Relaxed point defects in ZnAlSiSb3 (Cm)

Each is one defect in a periodic cell, named by the atoms that it adds and removes. Nearby atoms may have rearranged, and its site needn't be the most stable one. Unless it was free, the lattice is the bulk crystal's, which may come from another functional.

One Sb vacancy (Al8Sb23Si8Zn8, charge +3), relaxed in r2SCAN+rVV10:
47
Lattice="-2.5956 -8.5701 5.4913 -2.5956 8.5701 5.4913 -11.617 0 -5.4851" pbc="T T T"
Zn -11.593 -0.003 -5.423
Al -8.281 -0.002 -3.668
Si -10.979 -2.147 -1.94
Si -10.979 2.142 -1.941
Si -3.571 -0.001 -1.493
Sb -11.669 -4.288 -0.571
Sb -11.649 -0.002 -0.571
Sb -11.668 4.283 -0.57
Zn -14.216 -4.277 0.017
Zn -14.192 -0.004 0.005
Zn -14.214 4.272 0.02
Zn -7.156 -2.158 0.053
Zn -7.156 2.156 0.054
Sb -14.809 -6.417 1.305
Sb -14.797 -2.134 1.302
Sb -7.699 -0.001 1.341
Sb -14.796 2.128 1.302
Sb -14.809 6.413 1.306
Sb -7.733 -4.329 1.39
Sb -7.734 4.327 1.392
Al -10.355 -4.28 1.737
Al -10.309 -0.002 1.723
Al -10.355 4.274 1.739
Al -3.191 -2.124 1.812
Al -3.191 2.122 1.814
Sb -11.029 -2.118 3.13
Sb -11.029 2.112 3.132
Sb -10.999 -6.371 3.232
Sb -3.849 -4.275 3.208
Sb -3.867 -0.002 3.215
Sb -3.848 4.273 3.211
Sb -11 6.367 3.232
Si -13.558 -2.186 3.528
Si -6.408 -0.003 3.545
Si -13.558 2.181 3.528
Si -6.384 -4.281 3.568
Si -6.384 4.278 3.569
Sb -14.236 -0.003 4.82
Sb -7.16 -6.387 4.973
Sb -7.06 -2.122 4.958
Sb -7.06 2.117 4.956
Sb -7.161 6.384 4.972
Zn -9.606 -2.454 5.229
Zn -9.606 2.449 5.233
Al -5.764 -2.197 7.286
Al -5.764 2.194 7.285
Sb -6.416 -0.001 8.637

One Sb vacancy (Al8Sb23Si8Zn8, charge -3), relaxed in r2SCAN+rVV10:
47
Lattice="-2.5956 -8.5701 5.4913 -2.5956 8.5701 5.4913 -11.617 0 -5.4851" pbc="T T T"
Si -10.892 -2.136 -1.947
Si -10.898 2.136 -1.946
Sb -11.61 -4.28 -0.524
Sb -11.634 -0.001 -0.546
Sb -11.613 4.28 -0.521
Zn -7.131 -2.317 -0.011
Zn -14.218 -0.005 0.031
Zn -7.128 2.314 -0.009
Sb -14.802 -6.47 1.32
Sb -7.681 -4.624 1.286
Sb -7.674 -0.002 1.273
Sb -7.675 4.622 1.288
Sb -14.802 6.463 1.321
Sb -14.835 -2.153 1.361
Sb -14.837 2.146 1.357
Al -3.234 -2.153 1.732
Al -3.235 2.147 1.729
Al -10.299 -0.003 1.787
Al -10.278 4.317 1.847
Al -10.282 -4.314 1.851
Sb -10.93 -6.548 3.134
Sb -10.923 6.553 3.128
Sb -3.899 -4.305 3.175
Sb -3.87 -0.002 3.189
Sb -3.903 4.296 3.174
Sb -10.919 -2.121 3.296
Sb -10.925 2.122 3.285
Si -6.435 -0.003 3.542
Si -6.485 -4.31 3.568
Si -13.512 -2.108 3.59
Si -13.516 2.107 3.586
Si -6.488 4.299 3.572
Sb -7.155 -6.485 4.881
Sb -7.253 -2.102 4.917
Sb -7.265 2.091 4.92
Sb -7.156 6.473 4.887
Sb -14.085 0.001 5.121
Zn -16.727 -0.004 5.374
Zn -2.607 -4.294 5.497
Zn -2.611 4.29 5.494
Zn -9.839 -1.285 5.77
Zn -9.875 1.281 5.758
Al -12.091 0.013 7.223
Al -5.869 -2.062 7.265
Al -5.871 2.054 7.263
Si -9.514 -0.014 8.485
Sb -6.703 -0.004 8.73

One Sb vacancy (Al8Sb23Si8Zn8, charge +1), relaxed in r2SCAN+rVV10:
47
Lattice="-2.5956 -8.5701 5.4913 -2.5956 8.5701 5.4913 -11.617 0 -5.4851" pbc="T T T"
Al -8.149 -0.002 -3.636
Sb -8.345 -2.2 -2.206
Sb -8.346 2.197 -2.207
Si -10.938 -2.14 -1.937
Si -10.939 2.134 -1.938
Sb -11.636 -0.003 -0.552
Sb -11.66 -4.279 -0.544
Sb -11.66 4.274 -0.544
Zn -14.201 -0.004 0.027
Zn -0.116 -0.003 -0.018
Zn -6.993 -2.18 0.081
Zn -6.994 2.177 0.08
Sb -14.799 -6.418 1.321
Sb -14.815 -2.137 1.344
Sb -7.672 -0.002 1.335
Sb -14.814 2.131 1.342
Sb -14.799 6.415 1.323
Sb -7.707 -4.31 1.41
Sb -7.709 4.307 1.41
Al -3.211 -2.121 1.743
Al -10.282 -0.001 1.749
Al -3.211 2.118 1.743
Al -10.329 -4.276 1.771
Al -10.331 4.272 1.773
Sb -3.87 -4.263 3.17
Sb -11.003 -2.108 3.188
Sb -3.845 -0.002 3.208
Sb -11.004 2.105 3.191
Sb -3.87 4.259 3.172
Si -6.406 -4.329 3.622
Si -13.549 -2.161 3.569
Si -6.396 -0.002 3.557
Si -13.55 2.156 3.568
Si -6.406 4.325 3.622
Sb -7.079 -6.533 4.882
Sb -14.3 -0.003 4.892
Sb -7.079 6.53 4.881
Sb -7.025 -2.128 4.987
Sb -7.024 2.124 4.987
Zn -9.576 -2.398 5.321
Zn -9.575 2.392 5.323
Zn -2.628 -4.268 5.484
Zn -2.628 4.265 5.485
Al -5.794 -2.095 7.366
Al -5.792 2.091 7.365
Si -9.291 -0.001 8.617
Sb -6.649 -0.001 8.713

One Sb vacancy (Al8Sb23Si8Zn8, charge -1), relaxed in r2SCAN+rVV10:
47
Lattice="-2.5956 -8.5701 5.4913 -2.5956 8.5701 5.4913 -11.617 0 -5.4851" pbc="T T T"
Zn -11.615 -0.004 -5.352
Sb -12.077 -2.067 -3.821
Sb -12.076 2.061 -3.82
Sb -8.406 -2.139 -2.211
Sb -8.405 2.136 -2.211
Si -10.893 -1.949 -1.431
Si -10.891 1.947 -1.43
Sb -11.543 -4.366 -0.531
Sb -11.544 4.364 -0.529
Zn -7.02 -2.164 0.019
Zn -7.02 2.155 0.02
Zn -14.115 -4.449 0.108
Zn -14.117 4.444 0.107
Al -10.586 0.002 0.691
Sb -7.836 -0.004 1.169
Sb -7.745 -4.33 1.264
Sb -14.769 -2.225 1.311
Sb -14.767 2.22 1.311
Sb -7.745 4.324 1.264
Al -3.117 -2.168 1.826
Al -3.117 2.163 1.826
Al -10.331 8.568 1.836
Al -10.358 -4.306 1.85
Al -10.357 4.303 1.851
Sb -10.98 -1.929 2.878
Sb -10.979 1.926 2.878
Sb -4.047 -0.003 3.088
Sb -3.837 -4.317 3.261
Sb -3.838 4.312 3.26
Si -6.418 -4.315 3.49
Si -13.47 -2.101 3.535
Si -6.623 -0.003 3.458
Si -13.47 2.096 3.535
Si -6.418 4.31 3.491
Sb -7.175 -2.173 4.896
Sb -7.175 2.167 4.895
Sb -7.047 -6.419 4.967
Sb -14.226 -0.002 4.952
Sb -7.046 6.414 4.966
Zn -9.797 -2.103 5.315
Zn -9.797 2.096 5.317
Zn -3.129 -0.002 5.537
Sb -10.316 -0.003 6.797
Al -5.803 -2.15 7.234
Al -5.802 2.147 7.233
Sb -6.418 -0.002 8.726
Si -8.994 -0.002 9.027

One Sb vacancy (Al8Sb23Si8Zn8, charge +2, atomic moments summing to 0.4 μB), relaxed in r2SCAN+rVV10:
47
Lattice="-2.5956 -8.5701 5.4913 -2.5956 8.5701 5.4913 -11.617 0 -5.4851" pbc="T T T"
Zn -11.624 -0.003 -5.442
Al -8.262 -0.002 -3.65
Sb -8.392 -2.201 -2.233
Sb -8.393 2.197 -2.233
Si -10.971 -2.146 -1.924
Si -10.971 2.142 -1.924
Sb -11.674 -4.292 -0.556
Sb -11.651 -0.002 -0.551
Sb -11.673 4.288 -0.556
Zn -14.207 -0.003 0.011
Zn -7.079 -2.181 0.057
Zn -7.078 2.176 0.055
Sb -14.798 -6.417 1.321
Sb -14.801 -2.14 1.316
Sb -7.686 -0.002 1.324
Sb -14.8 2.135 1.316
Sb -14.798 6.412 1.321
Sb -7.732 -4.323 1.402
Sb -7.731 4.318 1.401
Al -10.293 -0.002 1.739
Al -10.352 -4.286 1.753
Al -3.192 -2.122 1.781
Al -3.192 2.118 1.781
Al -10.351 4.282 1.752
Sb -3.861 -4.273 3.179
Sb -11.01 -2.118 3.158
Sb -3.859 -0.002 3.206
Sb -11.009 2.115 3.159
Sb -3.862 4.268 3.179
Si -13.549 -2.176 3.542
Si -6.406 -0.003 3.54
Si -13.548 2.173 3.542
Si -6.397 -4.299 3.591
Si -6.397 4.294 3.591
Sb -14.253 -0.001 4.845
Sb -7.124 -6.431 4.948
Sb -7.125 6.426 4.948
Sb -7.033 -2.119 4.971
Sb -7.032 2.114 4.971
Zn -9.575 -2.445 5.266
Zn -9.575 2.443 5.267
Zn -2.623 -4.279 5.485
Zn -2.623 4.275 5.485
Al -5.772 -2.137 7.326
Al -5.772 2.133 7.326
Sb -6.483 -0.002 8.711
Si -9.023 -0.002 9.058

One Sb vacancy (Al8Sb23Si8Zn8, charge -2, atomic moments summing to 0.4 μB), loosely relaxed in r2SCAN+rVV10:
47
Lattice="-2.5956 -8.5701 5.4913 -2.5956 8.5701 5.4913 -11.617 0 -5.4851" pbc="T T T"
Si -10.845 -2.113 -1.97
Si -10.845 2.111 -1.97
Sb -11.625 -0.001 -0.565
Sb -11.586 -4.258 -0.547
Sb -11.586 4.255 -0.547
Zn -14.195 -4.273 0.003
Zn -7.097 -2.278 0.011
Zn -7.097 2.274 0.012
Zn -14.194 4.267 0.001
Sb -14.789 -6.436 1.325
Sb -7.679 -4.585 1.285
Sb -7.692 -0.002 1.29
Sb -7.675 4.582 1.286
Sb -14.788 6.43 1.325
Al -10.276 -4.292 1.834
Al -3.216 -2.156 1.76
Al -10.316 -0.004 1.776
Al -3.217 2.151 1.758
Al -10.273 4.291 1.833
Sb -10.85 -6.544 3.119
Sb -10.85 6.541 3.119
Sb -3.922 -4.288 3.2
Sb -3.889 -0.002 3.194
Sb -3.923 4.283 3.199
Sb -10.952 -2.114 3.284
Sb -10.956 2.11 3.276
Si -6.509 -4.3 3.581
Si -13.539 -2.123 3.56
Si -6.456 -0.001 3.556
Si -13.542 2.119 3.559
Si -6.509 4.293 3.583
Sb -7.122 -6.489 4.909
Sb -7.307 -2.076 4.944
Sb -7.311 2.072 4.946
Sb -7.12 6.483 4.912
Sb -14.154 -0.002 5.045
Zn -16.772 -0.003 5.453
Zn -2.605 -0.003 5.503
Zn -9.978 -1.345 5.78
Zn -9.989 1.347 5.768
Sb -3.241 -2.15 6.826
Sb -3.242 2.145 6.825
Al -12.191 -0.001 7.053
Al -5.887 -2.099 7.259
Al -5.888 2.094 7.26
Si -9.278 -0.005 8.646
Sb -6.597 -0.003 8.729

One Sb vacancy (Al8Sb23Si8Zn8, charge -4, atomic moments summing to 0.5 μB), loosely relaxed in r2SCAN+rVV10:
47
Lattice="-2.5956 -8.5701 5.4913 -2.5956 8.5701 5.4913 -11.617 0 -5.4851" pbc="T T T"
Sb -8.3 -2.058 -2.283
Sb -8.299 2.05 -2.286
Si -10.88 -2.129 -1.949
Si -10.879 2.125 -1.95
Sb -11.591 -4.277 -0.508
Sb -11.609 -0.002 -0.527
Sb -11.593 4.271 -0.507
Zn -14.211 -0.003 0.019
Zn -14.206 -4.318 0.054
Zn -6.988 -2.254 0.065
Zn -6.986 2.252 0.062
Zn -14.207 4.316 0.056
Sb -14.83 -6.486 1.342
Sb -7.651 -4.466 1.347
Sb -7.642 0 1.33
Sb -7.653 4.462 1.346
Sb -14.829 6.484 1.343
Sb -14.822 -2.154 1.366
Sb -14.821 2.149 1.365
Al -3.285 -2.206 1.735
Al -3.285 2.203 1.738
Al -10.267 -0.002 1.8
Al -10.256 -4.309 1.864
Al -10.257 4.303 1.865
Sb -3.889 -4.317 3.235
Sb -3.862 -0.003 3.177
Sb -3.888 4.316 3.235
Sb -10.936 -2.122 3.28
Sb -10.936 2.117 3.284
Si -13.518 -2.112 3.597
Si -6.415 -0.002 3.604
Si -13.519 2.106 3.597
Si -6.47 -4.322 3.655
Si -6.47 4.316 3.652
Sb -7.061 -6.544 4.857
Sb -7.066 6.539 4.853
Sb -7.179 -2.117 4.972
Sb -7.175 2.113 4.973
Sb -14.183 -0.004 5.085
Zn -9.816 -1.602 5.707
Zn -9.809 1.6 5.708
Al -12.365 -0.006 7.192
Al -5.845 -2.019 7.344
Al -5.843 2.017 7.346
Si -9.905 -0.001 7.542
Sb -6.884 -0.002 8.686
Zn -5.235 -0.001 10.766

One Zn vacancy (Al8Sb24Si8Zn7, charge -2), loosely relaxed in r2SCAN+rVV10:
47
Lattice="-2.5956 -8.5701 5.4913 -2.5956 8.5701 5.4913 -11.617 0 -5.4851" pbc="T T T"
Sb -8.412 -2.126 -2.296
Sb -8.412 2.125 -2.294
Si -10.989 -2.156 -1.966
Si -10.989 2.157 -1.964
Sb -11.674 -4.301 -0.558
Sb -11.679 4.302 -0.558
Sb -11.634 0 -0.54
Zn -7.079 -2.14 -0.014
Zn -14.215 0 0.027
Zn -7.078 2.137 -0.013
Sb -14.712 -6.686 1.243
Sb -14.713 6.686 1.241
Sb -7.706 -4.269 1.334
Sb -14.807 -2.177 1.326
Sb -7.698 -0.002 1.33
Sb -14.809 2.176 1.327
Sb -7.707 4.266 1.335
Al -10.339 -4.297 1.769
Al -3.097 -2.146 1.758
Al -10.322 0 1.791
Al -3.098 2.136 1.757
Al -10.341 4.296 1.767
Sb -3.84 -4.285 3.183
Sb -11 -2.153 3.204
Sb -3.856 -0.005 3.18
Sb -10.999 2.152 3.205
Sb -3.839 4.279 3.18
Si -6.401 -4.272 3.556
Si -13.565 -2.1 3.585
Si -6.412 -0.002 3.557
Si -13.564 2.1 3.584
Si -6.4 4.268 3.556
Sb -7.089 -6.435 4.937
Sb -14.507 0 4.913
Sb -7.09 6.429 4.938
Sb -7.111 -2.131 4.968
Sb -7.108 2.128 4.968
Zn -9.704 -2.145 5.504
Zn -9.701 2.141 5.504
Zn -2.656 -4.4 5.573
Zn -2.665 4.399 5.57
Sb -10.358 -0.002 6.814
Al -13.015 0 7.172
Al -5.802 -2.066 7.326
Al -5.803 2.06 7.329
Sb -6.379 -0.004 8.909
Si -8.98 -0.003 9.001

One Zn vacancy (Al8Sb24Si8Zn7, charge -1, atomic moments summing to 0.5 μB), loosely relaxed in r2SCAN+rVV10:
47
Lattice="-2.5956 -8.5701 5.4913 -2.5956 8.5701 5.4913 -11.617 0 -5.4851" pbc="T T T"
Sb -12.158 -1.807 -4.203
Sb -12.158 1.803 -4.202
Sb -8.402 2.119 -2.306
Si -10.971 -2.125 -1.931
Si -10.971 2.122 -1.93
Sb -11.649 -4.31 -0.562
Sb -11.649 4.307 -0.561
Sb -11.641 -0.002 -0.495
Zn -7.088 -2.141 -0.016
Zn -7.088 2.138 -0.015
Sb -7.703 -4.266 1.333
Sb -14.806 -2.226 1.319
Sb -7.696 -0.001 1.319
Sb -14.805 2.223 1.319
Sb -7.703 4.265 1.333
Al -10.329 -4.291 1.778
Al -3.155 -2.124 1.767
Al -10.304 -0.001 1.818
Al -3.155 2.119 1.767
Al -10.329 4.289 1.778
Sb -3.85 -4.304 3.172
Sb -10.982 -2.157 3.214
Sb -3.892 -0.003 3.203
Sb -10.982 2.155 3.215
Sb -3.849 4.3 3.17
Sb -10.997 6.45 3.184
Si -6.412 -4.268 3.56
Si -13.544 -2.108 3.563
Si -6.443 -0.001 3.559
Si -13.544 2.106 3.563
Si -6.411 4.264 3.56
Sb -7.101 -6.437 4.924
Sb -14.475 -0.001 4.88
Sb -7.101 6.433 4.925
Sb -7.12 -2.129 4.966
Sb -7.121 2.127 4.968
Zn -2.625 -4.444 5.511
Zn -9.702 -2.147 5.518
Zn -2.615 -0.002 5.516
Zn -9.702 2.145 5.519
Zn -2.625 4.441 5.51
Sb -10.35 -0.001 6.811
Al -13.002 0 7.156
Al -5.799 -2.055 7.311
Al -5.799 2.052 7.312
Sb -6.365 -0.002 8.918
Si -8.974 -0.002 8.993

One Al vacancy (Al7Sb24Si8Zn8, charge -3), loosely relaxed in r2SCAN+rVV10:
47
Lattice="-2.5956 -8.5701 5.4913 -2.5956 8.5701 5.4913 -11.617 0 -5.4851" pbc="T T T"
Sb -8.374 -1.853 -2.482
Sb -8.374 1.859 -2.483
Si -10.856 -2.175 -1.903
Si -10.856 2.18 -1.903
Sb -11.618 0.003 -0.552
Sb -11.611 -4.311 -0.523
Sb -11.611 4.318 -0.525
Zn -7.188 -2.137 -0.138
Zn -7.188 2.144 -0.139
Zn -14.194 -4.306 0.027
Zn -14.197 0.005 0.005
Zn -14.194 4.31 0.028
Sb -7.731 -4.267 1.285
Sb -14.8 -2.147 1.336
Sb -7.711 0.003 1.295
Sb -14.802 2.154 1.34
Sb -7.733 4.272 1.285
Sb -14.781 -6.454 1.367
Sb -14.78 6.461 1.365
Al -3.199 -2.141 1.737
Al -3.2 2.15 1.738
Al -10.331 0.002 1.799
Al -10.349 -4.391 1.864
Al -10.35 4.398 1.864
Sb -3.885 -4.268 3.195
Sb -10.988 -2.174 3.2
Sb -3.886 0.004 3.177
Sb -10.988 2.179 3.198
Sb -3.887 4.279 3.195
Si -6.462 -4.265 3.53
Si -6.453 0.004 3.538
Si -6.463 4.275 3.53
Si -13.551 -2.073 3.6
Si -13.55 2.079 3.602
Sb -7.141 -6.444 4.903
Sb -7.142 6.453 4.903
Sb -7.174 -2.119 4.954
Sb -7.172 2.128 4.951
Sb -13.925 0.003 5.216
Zn -16.562 0.004 5.518
Zn -9.78 -2.029 5.574
Zn -9.777 2.035 5.571
Sb -10.676 0.005 6.907
Al -5.803 -2.117 7.275
Al -5.805 2.125 7.275
Sb -6.421 0.004 8.766
Si -9.036 0.004 8.91

One Al vacancy (Al7Sb24Si8Zn8, charge -2, atomic moments summing to 0.5 μB), loosely relaxed in r2SCAN+rVV10:
47
Lattice="-2.5956 -8.5701 5.4913 -2.5956 8.5701 5.4913 -11.617 0 -5.4851" pbc="T T T"
Sb -8.373 -1.835 -2.41
Sb -8.373 1.844 -2.408
Si -10.888 -2.144 -1.906
Si -10.888 2.152 -1.906
Sb -11.615 -4.307 -0.548
Sb -11.644 0.004 -0.536
Sb -11.614 4.315 -0.547
Zn -7.159 -2.143 -0.095
Zn -7.162 2.148 -0.091
Zn -14.198 -4.3 0.028
Zn -14.198 4.304 0.028
Sb -14.775 -6.457 1.348
Sb -7.727 -4.315 1.288
Sb -14.81 -2.147 1.328
Sb -7.694 0.001 1.329
Sb -14.812 2.154 1.33
Sb -7.727 4.322 1.289
Sb -14.775 6.462 1.347
Al -3.192 -2.142 1.743
Al -3.193 2.148 1.743
Al -10.343 -4.423 1.827
Al -10.32 0.004 1.794
Al -10.343 4.431 1.827
Sb -3.884 -4.265 3.199
Sb -10.988 -2.192 3.183
Sb -3.874 0.003 3.174
Sb -10.988 2.2 3.182
Sb -3.884 4.271 3.199
Si -6.459 -4.266 3.539
Si -6.458 4.273 3.54
Si -13.549 -2.081 3.577
Si -6.429 0.003 3.559
Si -13.549 2.089 3.578
Sb -7.132 -6.44 4.909
Sb -7.13 6.45 4.908
Sb -7.159 -2.114 4.96
Sb -7.158 2.121 4.959
Sb -13.927 0.003 5.171
Zn -9.764 -1.989 5.526
Zn -16.565 0.003 5.507
Zn -2.605 0.005 5.492
Zn -9.763 1.997 5.524
Sb -10.763 0.005 6.929
Al -5.807 -2.121 7.289
Al -5.808 2.128 7.288
Sb -6.431 0.004 8.764
Si -9.046 0.005 8.904

One Si vacancy (Al8Sb24Si7Zn8, charge -4), loosely relaxed in r2SCAN+rVV10:
47
Lattice="-2.5956 -8.5701 5.4913 -2.5956 8.5701 5.4913 -11.617 0 -5.4851" pbc="T T T"
Sb -8.341 -2.09 -2.287
Sb -8.342 2.088 -2.289
Si -10.92 -2.134 -1.979
Si -10.921 2.133 -1.979
Sb -11.633 -4.286 -0.552
Sb -11.627 0 -0.551
Sb -11.632 4.285 -0.551
Zn -6.966 -2.2 0.045
Zn -6.967 2.198 0.041
Sb -14.823 -2.151 1.314
Sb -7.663 0 1.318
Sb -14.822 2.15 1.315
Sb -7.686 4.313 1.35
Sb -7.686 -4.315 1.352
Al -3.323 -2.217 1.722
Al -3.324 2.216 1.723
Al -10.297 -4.311 1.8
Al -10.28 -0.001 1.778
Al -10.296 4.308 1.802
Sb -3.9 -0.001 3.144
Sb -3.901 -4.336 3.199
Sb -10.972 -2.145 3.21
Sb -10.968 2.142 3.213
Sb -3.902 4.335 3.199
Si -13.541 -2.12 3.547
Si -13.539 2.118 3.547
Si -6.465 -4.336 3.64
Si -6.45 -0.001 3.593
Si -6.466 4.335 3.638
Sb -7.046 -6.556 4.839
Sb -7.047 6.554 4.838
Sb -7.129 -2.153 4.95
Sb -7.129 2.152 4.949
Sb -14.276 -0.001 4.976
Zn -2.626 -4.326 5.503
Zn -2.615 0 5.454
Zn -2.626 4.325 5.502
Zn -9.746 -2.002 5.572
Zn -9.744 2 5.579
Sb -3.253 -6.485 6.8
Sb -3.251 6.483 6.8
Al -12.687 -0.002 7.163
Sb -10.052 -0.003 7.152
Al -5.827 -2.008 7.321
Al -5.827 2.007 7.321
Sb -6.885 0 8.631
Zn -5.303 0 10.735

One Si vacancy (Al8Sb24Si7Zn8, charge -3, atomic moments summing to 0.5 μB), relaxed in r2SCAN+rVV10:
47
Lattice="-2.5956 -8.5701 5.4913 -2.5956 8.5701 5.4913 -11.617 0 -5.4851" pbc="T T T"
Si -10.94 -2.142 -1.974
Si -10.94 2.14 -1.974
Sb -11.634 -4.28 -0.543
Sb -11.632 -0.001 -0.548
Sb -11.635 4.279 -0.543
Zn -6.999 -2.17 -0.007
Zn -6.999 2.168 -0.006
Sb -7.684 -4.269 1.346
Sb -14.828 -2.149 1.325
Sb -7.664 -0.001 1.313
Sb -14.828 2.148 1.325
Sb -7.685 4.268 1.346
Al -3.293 -2.173 1.661
Al -3.293 2.171 1.662
Al -10.298 -4.282 1.807
Al -10.281 -0.001 1.785
Al -10.298 4.28 1.807
Sb -3.887 -0.001 3.129
Sb -10.969 -6.459 3.188
Sb -3.9 -4.29 3.162
Sb -3.899 4.289 3.161
Sb -10.969 6.457 3.187
Sb -10.958 -2.128 3.256
Sb -10.959 2.126 3.256
Si -6.458 -4.273 3.623
Si -13.531 -2.131 3.551
Si -6.437 -0.001 3.581
Si -13.532 2.128 3.552
Si -6.458 4.272 3.622
Sb -7.075 -6.511 4.76
Sb -7.076 6.509 4.759
Sb -7.118 -2.118 4.983
Sb -14.244 -0.002 4.962
Sb -7.117 2.117 4.983
Zn -2.628 -4.302 5.477
Zn -2.616 -0.001 5.458
Zn -2.629 4.301 5.477
Zn -9.724 -2.045 5.633
Zn -9.723 2.045 5.632
Sb -3.227 -6.471 6.781
Sb -3.228 6.47 6.781
Al -12.77 -0.001 7.197
Sb -10.127 0 7.184
Al -5.827 -2.01 7.367
Al -5.826 2.009 7.367
Sb -6.831 -0.001 8.728
Zn -5.236 -0.001 10.792

One interstitial Sb atom (Al8Sb25Si8Zn8, charge +1), loosely relaxed in r2SCAN+rVV10:
49
Lattice="-2.5956 -8.5701 5.4913 -2.5956 8.5701 5.4913 -11.617 0 -5.4851" pbc="T T T"
Zn -11.64 -0.009 -5.345
Sb -12.182 -2.137 -4.02
Al -7.794 0.045 -3.565
Sb -8.428 -2.146 -2.201
Sb -8.458 2.192 -2.169
Si -11.012 2.197 -1.898
Si -10.955 -2.141 -1.774
Si -3.791 0.006 -1.698
Sb -11.61 -4.365 -0.489
Sb -11.615 0.078 -0.483
Sb -4.567 -2.147 -0.399
Sb -11.697 4.249 -0.427
Zn -7.004 2.156 -0.013
Zn -14.167 -4.231 0.101
Zn -7.159 -2.145 0.081
Zn -14.169 -0.066 0.111
Zn -14.245 4.295 0.164
Sb -14.813 -6.376 1.35
Sb -7.609 -4.328 1.389
Sb -7.607 0.047 1.382
Sb -14.812 2.084 1.353
Sb -7.745 4.015 1.646
Al -10.214 -4.423 1.788
Al -10.213 0.131 1.79
Al -3.166 -2.143 1.863
Al -3.171 2.186 1.93
Al -10.393 4.231 1.924
Sb -11.509 -2.146 2.295
Sb -3.769 -4.293 3.27
Sb -3.771 0.002 3.28
Sb -11.05 2.089 3.326
Sb -3.871 4.318 3.333
Si -6.3 -4.313 3.597
Si -6.304 0.023 3.595
Si -13.604 2.081 3.593
Si -13.69 -2.146 3.69
Si -6.385 4.274 3.789
Zn -9.521 -2.161 3.985
Sb -7.091 -2.146 4.87
Sb -7.04 -6.368 5.075
Sb -14.284 0.03 5.065
Sb -7.042 2.081 5.073
Zn -9.599 2.142 5.484
Sb -11.109 -2.138 5.989
Sb -3.34 -2.152 6.896
Sb -10.338 0.277 7.142
Al -5.964 -2.145 7.325
Al -5.766 2.092 7.417
Sb -6.472 -0.036 8.819

One interstitial Sb atom (Al8Sb25Si8Zn8, charge +3), relaxed in r2SCAN+rVV10:
49
Lattice="-2.5956 -8.5701 5.4913 -2.5956 8.5701 5.4913 -11.617 0 -5.4851" pbc="T T T"
Sb -8.488 -2.028 -2.235
Si -11.05 2.165 -2.041
Si -11.029 -2.124 -1.928
Sb -11.66 -4.282 -0.566
Sb -11.726 0.005 -0.571
Sb -11.722 4.33 -0.569
Zn -6.763 2.111 -0.153
Zn -7.03 -2.203 -0.099
Sb -9.308 2.179 0.454
Sb -7.695 -4.252 1.315
Sb -14.801 -2.142 1.307
Sb -14.807 6.479 1.309
Sb -7.692 -0.131 1.38
Sb -7.692 4.465 1.372
Al -10.299 -4.188 1.719
Al -3.195 -2.112 1.768
Al -10.432 -0.1 1.847
Al -3.207 2.166 1.819
Al -10.428 4.45 1.851
Sb -11.018 -6.401 3.028
Sb -3.841 -4.245 3.169
Sb -3.868 0.022 3.184
Sb -11.009 2.172 3.245
Sb -3.868 4.31 3.187
Sb -11.081 -2.2 3.252
Si -6.375 -4.214 3.504
Si -13.576 2.166 3.526
Si -13.622 -2.112 3.564
Si -6.394 0.062 3.612
Si -6.398 4.264 3.604
Sb -6.899 -6.407 4.864
Sb -7.083 -2.122 4.922
Sb -14.257 0.046 4.926
Sb -7.082 6.445 4.922
Sb -7.138 2.165 4.977
Zn -9.626 -2.034 5.388
Zn -2.6 -4.252 5.463
Zn -2.67 0.025 5.518
Zn -9.694 2.161 5.519
Zn -2.67 4.314 5.524
Sb -3.239 -6.4 6.705
Sb -10.291 0.007 6.812
Sb -3.224 2.168 6.796
Al -12.897 -0.043 7.211
Al -5.784 -2.133 7.255
Al -5.809 2.161 7.292
Sb -6.432 -0.005 8.66
Si -8.964 -0.03 8.998
Zn -5.196 0.018 10.953

One interstitial Sb atom (Al8Sb25Si8Zn8, charge -1), relaxed in r2SCAN+rVV10:
49
Lattice="-2.5956 -8.5701 5.4913 -2.5956 8.5701 5.4913 -11.617 0 -5.4851" pbc="T T T"
Sb -8.269 -2.133 -2.159
Si -10.811 1.872 -2.1
Si -10.849 -2.214 -1.975
Sb -11.588 -4.238 -0.559
Sb -11.559 -0.173 -0.628
Zn -14.138 0.096 -0.054
Sb -11.795 2.958 -0.081
Sb -11.776 5.729 -0.066
Zn -14.148 -4.241 0.02
Zn -7.049 2.186 -0.03
Zn -7.075 -2.086 0.157
Sb -14.762 -6.421 1.25
Sb -14.765 -2.054 1.24
Sb -7.642 4.325 1.29
Sb -7.673 -4.252 1.386
Sb -0.65 -2.084 1.35
Sb -7.646 0.1 1.355
Al -10.266 0.112 1.737
Al -10.296 -4.251 1.778
Al -3.145 2.179 1.763
Al -10.239 4.312 1.778
Al -3.239 -2.081 1.87
Sb -10.867 -6.455 3.139
Sb -10.879 -2.053 3.146
Sb -3.866 -4.244 3.242
Sb -3.887 0.094 3.2
Sb -3.828 4.329 3.156
Sb -10.864 2.198 3.331
Si -13.418 -1.779 3.384
Si -13.444 2.314 3.509
Si -6.402 -4.244 3.593
Si -6.421 0.101 3.594
Si -6.397 4.325 3.555
Sb -7.073 -6.406 4.942
Sb -7.082 -2.082 4.942
Sb -14.155 0.274 4.852
Sb -7.111 2.217 5.002
Sb -7.109 6.431 5.004
Zn -16.727 0.005 5.441
Zn -9.651 -2.106 5.466
Zn -2.63 4.343 5.467
Zn -9.672 2.148 5.649
Sb -3.247 2.186 6.836
Sb -10.246 -0.025 6.856
Al -12.869 -0.058 7.215
Al -5.743 -2.093 7.25
Al -5.835 2.163 7.361
Sb -6.478 -0.013 8.695
Si -9.013 -0.023 9.091
